Relaxed crystal structures

MnCoB (Ima2), relaxed in r2SCAN:
{"group": "Ima2", "cell": {"a": 4.224, "b": 5.13, "c": 5.118}, "sites": [["Mn", "4b", 0.25, 0.1648, 0.667], ["Co", "4b", 0.25, 0.8235, 0.3399], ["B", "4a", 0, 0, 0.0079]]}
